Relaxed structures: amorphous SiO2/HfO2 with an oxide layer of 75% La and 25% Cs

Each slab has the added oxide between SiO2 below and HfO2 above. Learned potentials melted, quenched and relaxed it. DFT then relaxed only its middle, for up to 12 steps.

A slab (Cs2Hf24La6O106Si24), relaxed in r2SCAN:
162
Lattice="10.5 0 0 0 10.5 0 0 0 31" pbc="T T F"
O 4.485 0.013 5.304
O 4.401 7.62 5.366
O 4.502 2.638 5.85
O 2.312 8.982 5.944
Si 3.951 9.093 5.902
O 3.802 5.15 6.046
Si 5.057 1.201 6.301
O 6.688 1.162 6.465
Si 4.222 6.594 6.647
O 2.048 3.235 6.678
Si 3.596 3.694 6.694
O 0.42 6.954 7.08
Si 1.615 8.083 7.153
O 10.227 4.294 7.303
O 8.996 0.065 7.353
O 5.656 6.439 7.389
O 4.698 9.013 7.366
O 8.428 6.353 7.579
O 2.917 7.122 7.562
Si 7.608 0.792 7.782
O 4.47 0.941 7.818
Si 0.862 3.185 7.778
Si 9.959 5.845 7.819
O 0.477 1.61 7.961
O 0.916 9.347 7.954
Si 10.395 0.1 8.215
O 4.059 3.789 8.242
Si 6.963 6.134 8.281
Si 5.059 10.08 8.514
O 6.933 4.547 8.572
O 8.03 2.126 8.653
O 6.671 10.283 8.681
O 1.39 3.783 9.205
Si 7.181 3.253 9.496
O 10.232 5.719 9.464
O 6.763 7.14 9.524
O 5.788 2.474 9.746
Si 4.333 3.19 9.701
O 4.264 9.665 9.813
O 9.953 10.46 9.76
O 3.338 2.081 10.348
Si 0.494 4.519 10.347
O 4.472 4.463 10.739
O 7.597 3.88 10.95
Si 7.059 7.731 10.977
O 8.266 8.767 10.964
O 10.122 3.452 11.123
Si 9.609 9.682 11.132
O 0.352 8.625 11.384
Si 4.33 9.322 11.369
O 1.499 5.141 11.498
O 5.718 8.482 11.61
O 3.033 8.449 11.758
Si 3.332 1.647 11.922
O 7.452 6.468 11.915
O 4.202 0.24 12.165
Si 7.549 4.872 12.24
O 9.362 0.226 12.305
Si 4.584 4.297 12.347
Si 1.556 8.433 12.427
O 1.9 1.651 12.582
O 4.263 2.755 12.707
La 10.213 2.202 13.025
O 6.071 4.564 12.963
O 3.623 5.409 13.026
Si 1.998 5.519 12.978
O 1.497 7.031 13.249
O 8.598 4.596 13.409
O 1.418 9.592 13.545
O 1.521 4.686 14.315
Cs 6.979 8.735 14.356
Si 0.424 9.55 14.828
O 9.874 8.294 14.907
O 10.152 0.475 15.093
Cs 3.514 0.851 15.284
O 4.334 3.623 15.413
O 9.11 3.113 15.518
La 6.534 3.95 15.521
La 9.864 5.313 15.503
Hf 2.795 4.511 16.143
O 1.406 9.261 16.115
O 7.65 5.94 16.25
O 4.972 8.973 16.618
Hf 8.963 1.474 16.692
O 1.663 2.87 16.671
O 7.95 10.217 16.73
O 6.97 2.171 16.962
O 1.276 5.918 16.972
O 4.05 5.926 16.979
La 9.701 8.812 17.224
La 3.071 8.123 17.253
O 10.361 0.508 17.84
O 6.122 4.432 18.246
Si 1.823 2.833 18.303
O 3.138 3.847 18.331
O 9.364 5.284 18.257
Hf 7.539 6.021 18.264
La 6.209 9.634 18.313
O 7.942 7.901 18.644
O 8.783 2.39 18.73
Hf 6.702 2.616 18.984
O 0.619 3.693 18.952
Hf 4.337 5.339 18.971
Hf 0.854 5.861 19.018
O 5.326 1.263 19.133
O 2.075 1.454 19.082
O 0.048 7.663 19.151
O 3.69 9.497 19.235
O 2.775 6.592 19.395
O 5.487 7.046 19.506
O 8.403 10.21 19.665
Hf 10.05 0.827 19.774
Hf 9.286 3.908 20.188
O 7.807 5.435 20.246
Hf 3.66 0.85 20.361
Hf 9.083 8.41 20.453
Hf 3.745 8.155 20.798
O 7.42 2.879 20.875
O 4.891 4.818 20.886
O 0.125 5.28 20.9
O 10.476 9.817 21.003
O 10.139 2.322 21.119
O 2.384 3.388 21.287
Hf 6.329 6.278 21.405
O 7.524 7.978 21.648
O 2.219 0.648 21.74
O 2.1 7.977 21.674
O 4.394 9.886 21.688
O 4.793 1.974 21.769
O 10.041 7.511 22.087
O 4.774 7.256 22.376
Hf 1.194 2.283 22.538
Hf 3.831 3.905 22.555
Hf 6.571 2.077 22.881
Hf 0.795 5.838 22.895
Hf 0.715 9.212 22.898
O 7.306 5.823 23.038
O 7.351 0.163 23.071
O 2.806 5.533 23.216
Hf 3.709 0.442 23.451
O 0.399 3.866 23.497
Hf 8.572 7.485 23.532
O 0.358 0.699 23.594
O 2.957 2.37 23.623
O 5.591 3.994 23.725
O 8.379 2.573 23.789
O 2.424 9.497 23.755
O 1.337 7.408 24.003
Hf 3.429 7.566 24.006
O 9.514 9.164 24.15
O 9.635 5.907 24.239
O 5.426 1.184 24.275
Hf 9.147 0.823 24.709
Hf 6.233 5.707 24.748
O 4.546 9.298 24.707
Hf 6.465 9.749 24.688
Hf 9.272 3.95 24.924
O 7.031 7.777 24.859
O 4.479 6.438 25.25
O 7.617 4.708 25.722
O 9.87 2.294 25.828
O 7.705 0.131 25.879

A slab (Cs2Hf24La6O106Si24), relaxed in r2SCAN:
162
Lattice="10.5 0 0 0 10.5 0 0 0 30" pbc="T T F"
O 0.985 2.749 5.403
O 1.237 5.369 5.53
O 4.037 5.784 5.601
O 2.121 0.061 5.777
O 10.129 0.573 5.778
O 2.299 7.861 5.755
O 9.185 4.072 5.986
Si 1.067 1.28 6.112
Si 0.334 4.105 6.1
O 6.572 4.59 6.089
Si 2.515 6.272 6.078
O 6.233 7.219 6.149
O 8.583 8.67 6.082
O 7.373 2.01 6.165
Si 5.492 5.781 6.415
Si 7.741 3.559 6.617
O 6.373 9.893 6.622
Si 1.964 9.177 6.652
Si 9.562 9.841 6.69
Si 7.108 8.425 6.781
Si 7.122 0.737 7.18
O 0.416 9.106 7.202
O 8.574 0.166 7.707
O 1.441 1.63 7.681
O 0.587 4.054 7.701
O 2.531 6.176 7.695
O 5.068 5.57 7.975
O 2.905 9.26 7.978
O 3.155 3.699 8.246
O 7.752 3.458 8.272
O 7.347 8.009 8.341
O 6.284 1.317 8.437
Si 1.657 3.068 8.417
Si 3.575 5.255 8.53
Si 6.666 2.653 9.236
O 9.646 6.856 9.434
Si 2.221 9.267 9.493
O 1.051 10.414 9.625
O 5.42 3.569 9.686
Si 8.123 7.423 9.672
O 1.548 7.848 9.911
O 1.494 3.075 10.03
O 3.854 5.607 10.083
O 7.368 2.059 10.547
O 7.344 6.238 10.511
Si 0.4 6.872 10.519
O 3.363 9.614 10.591
O 8.231 8.701 10.695
O 9.974 1.828 10.842
Si 4.621 4.376 10.852
O 1.099 5.463 10.868
Si 0.586 0.653 10.995
O 4.482 1.519 11.142
Si 1.671 4 11.4
Si 8.621 2.406 11.487
Si 3.471 0.392 11.635
O 8.496 4.022 11.635
O 3.335 3.913 11.748
O 1.931 0.98 11.819
Si 7.413 5.248 11.84
O 5.826 4.65 11.932
O 10.207 7.495 11.885
Si 9.276 8.837 11.942
O 10.326 10.042 11.877
O 8.231 1.62 12.85
O 1.028 3.568 12.779
Cs 5.571 8.107 12.918
O 4.005 10.487 13.095
La 5.382 2.016 13.173
O 7.674 5.915 13.239
O 8.396 9.295 13.229
Si 8.227 0.317 13.901
O 6.683 0.375 14.375
Cs 1.615 9.584 14.643
O 0.279 6.142 14.816
O 9.478 0.607 14.851
La 2.023 3.552 14.934
O 4.129 2.479 14.97
La 8.722 5.383 15.363
O 2.745 5.781 15.685
Si 1.218 6.255 16.149
O 7.272 6.81 16.189
La 5.389 0.462 16.482
O 0.759 2.36 16.54
O 8.23 3.178 16.637
La 4.987 6.501 16.58
O 4.611 8.722 16.621
O 1.088 7.76 16.737
Hf 9.423 1.338 16.759
O 7.679 0.345 16.902
O 0.595 4.978 17.029
La 7.852 8.731 18.035
O 10.086 10.283 18.018
O 5.9 4.622 18.342
O 5.892 2.057 18.442
Hf 1.069 3.397 18.435
O 2.753 2.119 18.522
O 2.805 4.601 18.477
O 2.643 9.887 18.472
O 5.844 9.957 18.543
Hf 7.598 3.292 18.577
O 2.744 7.308 18.628
O 5.846 7.309 18.576
O 9.728 7.469 18.583
O 9.572 2.37 18.65
Hf 0.99 8.593 18.654
Hf 4.278 8.72 18.981
Hf 4.34 3.422 19.055
O 8.085 4.967 19.567
O 0.676 4.901 19.851
Hf 9.717 0.784 20.035
O 7.986 10.246 20.014
Hf 2.563 0.744 20.069
Hf 6.15 0.725 20.108
Hf 2.583 5.965 20.079
Hf 6.156 6.045 20.067
Hf 9.613 6.225 20.107
O 0.821 10.072 20.256
O 0.937 2.165 20.424
O 7.666 2.268 20.437
O 4.399 4.877 20.44
O 0.939 7.396 20.504
O 4.303 10.138 20.452
O 4.373 2.14 20.588
O 7.801 7.295 20.558
O 4.371 7.385 20.589
O 2.6 0.998 22.191
O 6.109 1.002 22.189
O 9.61 1.001 22.184
O 2.598 6.25 22.193
O 6.107 6.255 22.189
O 9.604 6.254 22.195
O 2.603 3.522 22.391
O 6.105 3.526 22.381
O 9.604 3.528 22.383
O 2.613 8.775 22.388
O 6.112 8.778 22.379
O 9.615 8.776 22.387
Hf 0.851 2.408 22.674
Hf 4.355 2.41 22.676
Hf 7.857 2.41 22.67
Hf 0.862 7.659 22.681
Hf 4.362 7.661 22.674
Hf 7.861 7.661 22.675
Hf 2.603 4.993 23.776
Hf 6.106 4.995 23.77
Hf 9.604 4.994 23.776
Hf 2.613 10.244 23.776
Hf 6.114 10.243 23.771
Hf 9.614 10.246 23.772
O 0.856 1.033 24.145
O 4.358 1.035 24.144
O 7.866 1.035 24.14
O 4.354 6.285 24.142
O 7.852 6.287 24.148
O 0.85 3.842 24.203
O 4.357 3.846 24.201
O 7.853 3.844 24.199
O 0.856 6.283 24.153
O 0.866 9.091 24.208
O 4.368 9.094 24.203
O 7.861 9.094 24.201

A slab (Cs2Hf24La6O106Si24), relaxed in r2SCAN:
162
Lattice="10.5 0 0 0 10.5 0 0 0 30" pbc="T T F"
O 5.09 1.649 5.399
O 2.459 2.173 5.415
O 3.092 10.142 5.382
O 7.808 2.2 5.664
O 2.63 7.328 5.689
Si 3.602 1.123 5.885
O 6.095 4.151 5.926
O 10.441 2.784 5.979
O 9.418 0.23 6.143
Si 6.279 2.517 6.116
O 2.141 4.635 6.073
O 0.182 6.115 6.135
Si 3.26 8.761 6.232
Si 1.507 3.139 6.312
Si 9.194 1.832 6.441
Si 1.749 6.162 6.465
O 4.846 8.746 6.456
O 8.343 5.433 6.572
O 9.32 8.074 6.699
Si 6.777 5.261 6.916
O 6.265 6.781 6.872
O 7.219 9.412 6.994
Si 9.443 6.507 7.071
Si 8.832 9.543 7.095
Si 6.088 8.315 7.362
O 3.617 1.126 7.516
O 6.202 2.205 7.715
O 2.619 8.9 7.71
O 1.699 2.822 7.907
O 8.988 1.961 8.066
O 1.749 6.509 8.072
O 6.53 4.688 8.416
Si 3.077 2.262 8.543
O 4.138 3.494 8.643
O 9.324 9.931 8.594
O 9.465 6.393 8.702
Si 5.746 3.326 8.793
Si 2.61 7.685 8.784
O 5.972 8.357 8.995
O 3.969 6.852 9.098
Si 9.116 0.886 9.272
O 2.874 1.401 9.931
O 1.421 7.858 9.876
Si 10.425 7.15 10.005
Si 4.793 7.974 9.991
O 3.76 9.254 10.098
O 7.852 1.151 10.227
O 10.367 0.773 10.278
O 6.007 2.933 10.335
O 9.767 8.499 10.719
Si 3.038 0.044 10.89
Si 7.19 2.23 11.235
O 0.122 6.027 11.172
Si 10.496 9.905 11.24
O 5.129 7.436 11.429
O 1.612 9.978 11.409
O 8.203 3.466 11.657
O 6.991 5.81 12.148
O 3.872 0.461 12.177
O 6.62 1.519 12.528
Cs 0.571 2.456 12.48
O 9.739 10.256 12.604
Si 6.098 7.074 12.702
Cs 4.316 3.896 12.819
Si 7.951 4.653 12.775
Si 0.293 6.017 12.836
O 6.934 8.426 13.011
O 9.322 5.364 13.258
O 1.434 5.052 13.421
O 0.355 7.485 13.499
La 5.519 10.427 13.63
O 5.194 6.628 13.942
O 7.249 3.975 14.057
La 9.072 8.726 14.072
O 9.937 3.166 15.258
O 10.398 10.089 15.499
O 5.233 1.603 15.613
O 6.562 9.383 15.73
La 1.407 4.574 15.847
Hf 8.106 3.827 15.855
O 3.773 9.386 15.92
O 7.637 5.816 16.174
La 5.484 7.059 16.221
O 10.47 6.307 16.341
La 1.576 8.298 16.337
Hf 10.126 1.341 16.369
O 8.196 1.903 16.549
O 2.903 6.354 16.631
O 3.632 3.525 16.832
Si 4.982 2.629 16.866
Hf 5.232 10.285 16.871
O 1.296 2.219 16.972
O 6.35 3.402 17.283
Hf 8.939 6.328 17.653
O 8.991 4.168 17.911
O 4.474 1.535 18.067
O 9.774 8.22 18.091
O 9.602 0.565 18.235
O 4.997 6.146 18.248
O 7.342 7.591 18.27
O 5.054 8.969 18.336
O 6.969 0.517 18.399
O 1.55 4.426 18.417
Hf 2.626 2.595 18.456
O 1.76 7.695 18.516
Hf 7.835 2.296 18.599
Hf 3.016 6.095 18.73
O 2.094 0.647 18.89
Hf 8.155 9.425 18.859
O 9.568 6.043 19.641
O 4.063 4.045 19.659
Hf 5.767 7.402 19.71
Hf 0.294 0.675 19.935
O 9.404 2.469 19.946
Hf 0.06 4.252 19.857
Hf 0.301 7.751 19.898
O 3.827 7.509 20.021
La 3.798 9.972 20.014
O 6.511 2.869 20.181
O 1.443 2.553 20.344
O 9.517 9.481 20.298
Si 5.5 4.134 20.372
O 6.362 5.546 20.434
O 6.755 9.114 20.409
O 1.46 5.903 20.461
O 1.509 9.417 20.526
O 0.167 0.627 22.077
O 5.416 0.622 22.089
O 0.162 4.122 22.078
O 5.412 4.116 22.091
O 0.164 7.624 22.079
O 5.413 7.612 22.09
O 2.696 0.621 22.273
O 7.944 0.619 22.282
O 2.692 4.125 22.275
O 7.939 4.117 22.291
O 2.693 7.624 22.275
O 7.942 7.619 22.286
Hf 1.578 2.373 22.556
Hf 6.827 2.367 22.577
Hf 1.577 5.874 22.559
Hf 6.827 5.868 22.577
Hf 1.578 9.373 22.559
Hf 6.83 9.369 22.573
Hf 4.162 0.62 23.67
Hf 9.419 0.62 23.668
Hf 4.16 4.121 23.671
Hf 9.419 4.118 23.669
Hf 4.161 7.62 23.671
Hf 9.417 7.62 23.669
O 0.214 2.373 24.035
O 5.457 2.367 24.05
O 0.213 5.871 24.035
O 5.458 5.865 24.05
O 0.213 9.375 24.034
O 5.457 9.369 24.04
O 3.015 2.372 24.086
O 8.272 2.367 24.102
O 3.015 5.874 24.09
O 8.273 5.871 24.099
O 3.014 9.372 24.093
O 8.271 9.371 24.099

A slab (Cs2Hf24La6O106Si24), relaxed in r2SCAN:
162
Lattice="10.5 0 0 0 10.5 0 0 0 30" pbc="T T F"
O 4.387 8.602 5.346
O 2.157 7.042 5.486
O 7.006 9.18 5.511
O 1.742 9.541 5.564
O 4.971 0.527 5.756
O 9.665 8.575 5.773
Si 2.89 8.423 5.921
Si 5.517 9.542 6.063
O 5.868 2.868 6.2
O 2.182 4.626 6.225
O 10.315 5.756 6.166
O 10.125 0.453 6.293
O 7.888 6.806 6.269
Si 8.16 8.385 6.345
O 8.047 4.34 6.37
Si 0.329 9.527 6.383
O 3.144 2.26 6.509
Si 1.388 6 6.463
Si 4.702 1.822 6.667
O 0.4 2.81 6.684
Si 8.85 5.644 6.834
Si 1.938 3.24 6.988
Si 7.188 3.207 7.092
O 8.286 2.009 7.248
Si 9.874 1.693 7.265
O 3.113 8.473 7.538
O 5.635 9.435 7.676
O 8.072 8.752 7.939
O 0.643 9.047 7.921
O 1.496 6.551 7.995
O 4.987 1.571 8.26
O 8.966 5.626 8.458
Si 1.843 8.073 8.462
O 1.97 3.516 8.573
O 6.578 3.609 8.562
O 10.328 1.296 8.75
Si 6.776 9.222 8.803
Si 5.45 2.732 9.327
O 4.232 3.646 9.825
Si 2.717 4.192 9.838
O 6.62 7.867 9.812
O 2.254 8.584 9.88
O 6.793 10.377 9.895
O 9.474 3.52 10.015
Si 9.22 5.125 9.954
O 2.672 5.797 10.14
Si 9.962 1.957 10.235
O 10.49 5.857 10.618
O 6.041 2.147 10.71
O 7.871 5.596 10.758
O 8.611 1.284 10.901
Si 7.063 0.941 11.082
Si 6.968 6.917 11.084
O 1.817 3.91 11.156
Si 1.448 5.601 11.341
O 0.496 1.599 11.373
Si 2.598 8.639 11.423
O 4.171 8.49 11.81
O 5.609 6.362 11.852
O 1.806 7.288 11.931
O 2.101 9.977 12.069
O 7.762 7.733 12.284
O 6.821 0.634 12.652
Cs 3.493 2.04 12.758
Si 4.716 7.346 12.809
O 1.136 5.408 12.972
La 0.184 10.446 13.005
Cs 9.176 3.849 13.403
O 3.456 6.747 13.679
Si 1.626 6.82 13.692
Si 7.431 7.757 13.904
O 0.709 8.182 13.937
O 5.754 7.914 13.954
O 1.484 0.948 14.518
O 8.079 9.136 14.509
Hf 7.074 0.38 14.655
O 7.874 6.469 14.727
O 1.518 6.261 15.259
O 8.224 1.61 15.485
O 5.433 0.581 15.68
O 2.846 8.784 15.898
Si 1.479 1.282 16.105
La 4.027 6.543 16.128
O 9.535 4.624 16.212
O 0.92 2.805 16.29
La 0.446 8.394 16.306
O 5.953 5.087 16.369
O 3.153 4.449 16.578
Hf 1.176 4.813 16.727
Hf 7.932 5.633 16.656
Hf 4.085 9.924 16.736
O 0.369 0.316 16.809
O 2.984 1.182 16.792
O 5.378 8.34 17.053
La 4.986 3.101 17.263
O 8.915 7.269 17.306
La 9.451 2.396 17.678
O 1.666 6.772 17.687
O 7.689 4.239 18.321
O 0.421 4.248 18.514
O 3.675 9.421 18.711
O 7.325 9.315 18.773
O 0.251 8.772 18.911
O 3.867 3.446 19.097
Hf 5.543 8.23 19.075
Hf 8.809 7.922 19.22
O 4.102 6.741 19.252
Hf 2.21 7.867 19.322
O 5.855 1.267 19.372
O 6.947 6.789 19.399
O 9.02 0.98 19.607
O 1.397 1.241 19.64
La 3.556 1.047 20.213
Hf 7.5 4.977 20.206
O 9.309 6.257 20.164
Hf 7.243 0.185 20.256
Hf 3.692 4.974 20.326
Hf 0.216 10.395 20.296
Hf 0.337 4.881 20.38
O 1.87 6.295 20.427
O 9.082 3.828 20.84
O 5.627 4.374 20.809
O 1.952 9.263 20.832
O 5.641 9.298 20.796
O 2.064 3.834 20.917
O 8.956 9.198 20.858
O 0.298 5.219 22.477
O 3.798 5.22 22.479
O 7.3 5.216 22.478
O 0.306 10.47 22.473
O 3.805 10.465 22.474
O 7.299 10.468 22.477
O 0.299 2.693 22.671
O 3.801 2.691 22.665
O 7.296 2.691 22.669
O 0.295 7.942 22.672
O 3.799 7.94 22.675
O 7.303 7.938 22.666
Hf 2.05 3.809 22.957
Hf 5.548 3.81 22.96
Hf 9.047 3.808 22.96
Hf 2.048 9.056 22.957
Hf 5.552 9.056 22.958
Hf 9.048 9.058 22.957
Hf 0.3 1.221 24.058
Hf 3.801 1.221 24.056
Hf 7.298 1.223 24.06
Hf 0.294 6.471 24.063
Hf 3.796 6.47 24.065
Hf 7.299 6.472 24.062
O 2.046 5.175 24.433
O 5.546 5.178 24.434
O 9.047 5.178 24.433
O 2.053 10.425 24.429
O 5.553 10.428 24.431
O 9.053 10.431 24.425
O 2.053 2.367 24.481
O 5.547 2.372 24.488
O 9.047 2.371 24.487
O 2.043 7.617 24.487
O 5.552 7.62 24.485
O 9.045 7.623 24.492

A slab (Cs2Hf24La6O106Si24), relaxed in r2SCAN:
162
Lattice="10.5 0 0 0 10.5 0 0 0 30" pbc="T T F"
O 1.002 2.716 5.447
O 2.104 0.169 5.51
O 2.278 7.878 5.469
O 9.487 4.816 5.564
O 1.642 5.239 5.576
O 3.65 2.209 5.712
O 10.461 9.365 5.772
Si 0.465 4.179 5.989
Si 2.14 1.703 6.062
Si 1.547 9.244 6.051
O 7.857 9.764 6.118
O 6.905 5.936 6.213
O 4.192 6.049 6.154
Si 2.596 6.413 6.174
O 9.032 7.354 6.155
O 5.622 3.816 6.311
Si 8.516 5.862 6.426
O 6.033 1.217 6.484
Si 9.152 8.893 6.583
Si 4.952 2.414 6.66
Si 5.515 5.344 6.827
Si 6.982 0.121 7.186
O 0.287 3.91 7.579
O 2.01 1.713 7.698
O 2.138 6.531 7.729
O 1.738 9.137 7.654
O 8.753 5.523 7.989
O 6.092 9.52 8.016
O 8.085 0.843 8.17
O 4.447 2.524 8.21
O 9.304 9.105 8.219
O 5.449 5.414 8.463
O 3.814 0.083 8.578
Si 2.284 7.912 8.551
Si 3.244 1.565 8.74
Si 9.769 4.477 8.68
O 3.886 8.082 8.8
Si 4.805 9.402 8.987
Si 9.072 10.426 9.108
O 10.335 0.885 9.442
O 9.117 3.248 9.499
O 0.04 5.421 9.759
Si 4.724 5.29 10.02
O 1.686 7.897 10.041
O 3.45 4.234 10.124
O 3.053 1.735 10.32
Si 10.068 2.226 10.341
O 5.378 9.437 10.487
O 8.497 9.93 10.548
O 0.951 2.994 10.623
O 3.948 6.585 10.79
Si 2.551 3.144 10.982
O 5.981 5.08 10.99
Si 10.481 5.803 11.327
Si 2.529 7.21 11.259
O 9.254 1.685 11.655
O 9.473 7.007 11.652
O 1.52 6.078 11.843
Si 8.46 0.273 11.967
La 7.307 6.657 12.029
Si 5.671 9.839 12.012
O 6.823 0.5 12.138
O 9.922 4.506 12.159
O 2.764 8.285 12.445
O 2.679 3.22 12.564
O 4.309 10.448 12.671
O 6.135 8.537 12.834
O 9.029 10.049 13.257
Cs 5.509 2.775 13.433
Si 3.143 9.553 13.42
Si 9.327 4.42 13.667
O 7.803 4.988 13.657
O 1.857 10.421 13.854
La 1.239 2.269 14.183
O 9.532 2.99 14.306
O 10.301 5.452 14.535
Cs 3.313 6.042 14.561
O 3.776 8.999 14.8
La 10.017 8.822 14.971
O 8.132 7.644 15.184
La 6.215 8.992 15.39
O 3.008 2.205 15.61
La 7.196 5.437 16.029
O 5.216 3.98 16.106
Si 0.271 5.324 16.111
O 0.377 0.082 16.326
O 1.476 4.222 16.277
O 5.535 7.048 16.314
La 2.792 0.02 16.398
O 0.567 6.915 16.445
O 5.58 0.286 16.542
O 9.502 4.784 17.012
Hf 3.675 3.494 17.085
O 3.671 5.614 17.872
O 3.993 1.641 18.041
O 4.035 8.94 18.097
O 9.376 8.91 18.063
O 1.377 1.904 18.189
O 9.258 1.899 18.203
O 6.621 5.576 18.225
O 1.447 9.013 18.23
Hf 5.159 7.045 18.345
O 6.585 8.836 18.266
Hf 10.469 0.184 18.413
Hf 5.282 0.027 18.484
Hf 0.097 3.542 18.471
Hf 0.22 7.35 18.482
O 0.977 5.426 18.593
O 3.646 3.657 19.466
O 9.038 6.934 19.575
Hf 2.657 5.4 19.716
Hf 7.994 8.775 19.659
Hf 2.697 1.864 19.782
O 9.108 3.859 19.77
Hf 7.699 5.338 19.848
Hf 2.736 8.919 19.813
Hf 8.026 1.967 19.867
O 3.807 7.129 19.947
O 9.032 0.076 19.951
O 6.564 0.478 19.99
O 3.845 0.122 20.056
O 1.258 0.179 20.183
O 6.663 3.547 20.247
O 1.272 7.335 20.239
O 1.225 3.515 20.252
O 6.538 7.157 20.252
O 2.463 1.919 21.893
O 7.71 1.915 21.881
O 2.466 5.417 21.9
O 7.713 5.422 21.884
O 2.463 8.912 21.893
O 7.712 8.914 21.888
O 5.184 1.908 22.082
O 10.439 1.918 22.083
O 5.189 5.411 22.09
O 10.44 5.414 22.087
O 5.187 8.908 22.088
O 10.438 8.916 22.081
Hf 1.055 0.165 22.373
Hf 6.301 0.16 22.371
Hf 1.057 3.666 22.382
Hf 6.3 3.66 22.365
Hf 1.058 7.165 22.378
Hf 6.306 7.161 22.376
Hf 3.719 1.907 23.478
Hf 8.966 1.915 23.467
Hf 3.722 5.408 23.483
Hf 8.967 5.414 23.47
Hf 3.719 8.906 23.479
Hf 8.97 8.915 23.47
O 2.428 0.164 23.845
O 7.675 0.171 23.84
O 7.675 3.667 23.833
O 7.677 7.166 23.849
O 4.87 0.157 23.904
O 10.116 0.165 23.896
O 2.427 3.659 23.857
O 4.871 3.654 23.901
O 10.115 3.663 23.903
O 2.427 7.167 23.855
O 4.871 7.157 23.906
O 10.117 7.167 23.897

A slab (Cs2Hf24La6O106Si24), relaxed in r2SCAN:
162
Lattice="10.5 0 0 0 10.5 0 0 0 30" pbc="T T F"
O 3.56 4.599 5.358
O 1.228 3.155 5.561
O 6.222 5.467 5.612
O 5.62 2.829 5.684
O 1.014 5.761 5.711
O 0.452 0.403 5.955
Si 5.069 4.354 6.005
Si 2.032 4.522 6.01
O 8.871 6.285 6.026
O 6.392 0.08 6.069
O 6.923 8.059 6.133
O 0.21 8.219 6.216
Si 7.275 6.494 6.367
Si 0.953 1.858 6.522
Si 10.4 6.647 6.512
Si 6.131 1.59 6.636
Si 7.186 9.444 6.948
Si 10.399 9.663 6.888
O 2.431 1.623 7.131
O 8.786 9.761 7.059
O 7.603 1.926 7.196
O 10.278 2.245 7.576
O 4.848 4.446 7.611
O 2.263 4.556 7.622
O 5.017 1.381 7.79
O 8.531 4.134 7.951
O 7.056 6.276 7.959
Si 8.781 2.547 8.083
O 0.083 6.417 8.122
Si 3.51 1.493 8.324
O 0.661 9.747 8.334
O 6.623 9.384 8.483
Si 3.548 4.322 8.581
Si 7.683 5.137 8.89
O 3.064 0.186 9.133
O 3.448 2.837 9.228
O 8.49 2.167 9.629
Si 1.523 10.317 9.583
Si 10.288 6.235 9.705
O 6.735 4.156 9.777
O 3.751 5.427 9.769
O 8.721 5.887 9.83
Si 6.444 8.619 9.89
O 5.806 7.135 9.962
O 0.769 1.131 10.164
O 0.706 5.086 10.362
Si 7.495 2.978 10.677
O 7.883 8.643 10.682
Si 4.672 6.278 10.847
O 10.234 7.466 10.796
O 1.671 9.304 10.819
O 5.527 9.599 10.808
O 6.547 1.998 11.48
O 3.9 7.57 11.557
Si 8.845 7.712 11.615
Si 0.338 1.476 11.706
O 8.475 3.819 11.657
Si 0.902 4.604 11.921
O 0.793 3.002 11.957
O 5.285 5.428 12.038
O 9.352 1.112 12.115
Si 4.682 8.916 12.051
O 8.044 6.437 12.236
Si 2.022 9.687 12.376
Cs 3.945 2.734 12.541
O 3.621 10.057 12.462
O 2.224 5.118 12.615
La 7.419 0.211 12.673
O 1.33 0.629 12.706
Si 8.579 4.967 12.766
O 10.203 5.202 12.914
O 9.089 8.634 12.935
O 5.772 8.672 13.203
O 1.69 8.557 13.399
O 7.754 4.638 14.078
La 5.894 6.365 14.123
La 1.679 6.558 14.373
Si 8.833 8.53 14.594
O 8.075 9.93 14.867
O 8.01 7.282 15.123
O 10.278 8.409 15.304
O 3.723 6.494 15.405
Cs 0.292 0.883 15.722
O 7.438 2.003 15.837
O 5.847 5.151 16.171
O 0.442 5.564 16.217
La 7.811 4.025 16.399
La 7.053 0.236 17.036
O 3.08 3.893 17.107
Hf 4.231 5.579 17.149
Hf 9.946 7.469 17.058
O 4.643 0.627 17.185
O 9.617 3.131 17.833
Hf 0.582 4.474 17.871
O 1.12 8.027 17.887
O 8.633 8.624 17.918
O 2.322 0.587 18.076
O 3.99 7.501 18.055
Hf 3.9 9.553 18.14
O 9.379 5.833 18.182
Hf 3.609 2.305 18.277
O 5.591 2.701 18.398
O 8.537 0.841 18.725
O 5.483 5.645 18.895
O 1.652 2.894 19.018
O 5.705 9.19 19.013
O 1.738 5.665 19.081
O 7.69 4.198 19.68
Hf 8.95 2.497 19.763
Hf 5.268 7.349 19.822
Hf 1.678 7.734 19.801
O 2.992 9.349 19.892
Hf 1.701 0.546 19.985
O 3.833 3.917 19.996
Hf 5.829 3.519 20.117
Hf 8.889 5.735 20.091
O 0.466 9.436 20.074
La 8.688 9.442 20.056
O 10.299 4.245 20.199
O 3.435 1.465 20.484
Hf 1.988 4.219 20.474
O 10.443 6.943 20.643
O 7.216 6.955 20.561
O 10.489 1.5 20.656
O 7.093 1.918 20.651
O 3.49 6.837 20.654
O 1.806 2.993 22.236
O 5.309 2.997 22.234
O 8.8 3 22.238
O 1.822 8.243 22.23
O 5.316 8.246 22.23
O 8.808 8.247 22.236
O 1.811 0.467 22.425
O 5.315 0.471 22.424
O 8.813 0.47 22.428
O 1.815 5.715 22.429
O 5.315 5.718 22.432
O 8.814 5.721 22.439
Hf 0.062 1.583 22.719
Hf 3.563 1.585 22.714
Hf 7.063 1.589 22.717
Hf 0.067 6.831 22.719
Hf 3.566 6.834 22.716
Hf 7.063 6.837 22.722
Hf 1.812 4.247 23.822
Hf 5.311 4.247 23.822
Hf 8.81 4.248 23.826
Hf 1.817 9.496 23.814
Hf 5.316 9.499 23.814
Hf 8.814 9.5 23.819
O 0.064 0.142 24.245
O 3.564 0.146 24.239
O 7.066 0.149 24.242
O 0.056 2.951 24.192
O 3.561 2.953 24.189
O 7.056 2.955 24.194
O 3.56 5.397 24.247
O 0.071 8.202 24.186
O 3.57 8.204 24.187
O 7.06 8.206 24.194
O 0.066 5.393 24.252
O 7.061 5.398 24.251
